Relaxed structures: Hf2FeCo6

In Hf2FeCo6, a fraction x of the Co atoms was replaced by Ni. Every composition used one cell of 9 atoms with 6 of these sites, and the atoms and the lattice relaxed.

Hf2FeCo6 (C2/m), spin-polarized, relaxed in r2SCAN (VASP):
{"group": "C2/m", "cell": {"a": 4.743, "b": 8.068, "c": 6.298, "beta": 105.47}, "sites": [["Co", "4e", 0.25, 0.25, 0], ["Co", "8j", 0.1228, 0.1637, 0.3488], ["Fe", "2a", 0, 0, 0], ["Hf", "4i", 0.0933, 0.5, 0.2648]]}

Hf2FeCo4Ni2 (C2), spin-polarized, relaxed in PBEsol (VASP):
{"group": "C2", "cell": {"a": 4.657, "b": 7.966, "c": 6.165, "beta": 105.26}, "sites": [["Co", "4c", 0.1133, 0.1656, 0.3421], ["Co", "4c", 0.2493, 0.7513, 0.0009], ["Fe", "2a", 0, 0.002, 0], ["Hf", "4c", 0.0977, 0.4994, 0.2697], ["Ni", "4c", 0.1207, 0.8327, 0.3462]]}

Hf2FeCo3Ni3 (P1), spin-polarized, relaxed in PBEsol (VASP):
9
Lattice="-0.6442 2.2783 -4.0162 -0.6191 2.2219 3.9809 6.1469 0.0151 0.0194" pbc="T T T"
Fe 5.502 2.289 -3.977
Co 3.552 1.778 -2.682
Co 1.307 2.802 -2.709
Co 5.188 3.396 -1.986
Hf 3.973 1.819 0.005
Hf 0.912 2.704 -0.026
Ni -0.932 3.351 1.99
Ni 1.355 2.776 2.638
Ni 3.547 1.691 2.668

Hf2FeCoNi5 (P-1), spin-polarized, relaxed in PBEsol (VASP):
{"group": "P-1", "cell": {"a": 4.583, "b": 4.638, "c": 6.187, "alpha": 98.05, "beta": 97.4, "gamma": 119.04}, "sites": [["Co", "1d", 0.5, 0, 0], ["Fe", "1a", 0, 0, 0], ["Hf", "2i", 0.4003, 0.3978, 0.7284], ["Ni", "1c", 0, 0.5, 0], ["Ni", "2i", 0.0491, 0.7166, 0.657], ["Ni", "2i", 0.2834, 0.9573, 0.3433]]}

Hf2FeNi6 (C2/m), spin-polarized, relaxed in PBEsol (VASP):
{"group": "C2/m", "cell": {"a": 4.67, "b": 7.995, "c": 6.181, "beta": 105.4}, "sites": [["Fe", "2a", 0, 0, 0], ["Hf", "4i", 0.1025, 0.5, 0.2733], ["Ni", "4e", 0.25, 0.25, 0], ["Ni", "8j", 0.1203, 0.1639, 0.3436]]}
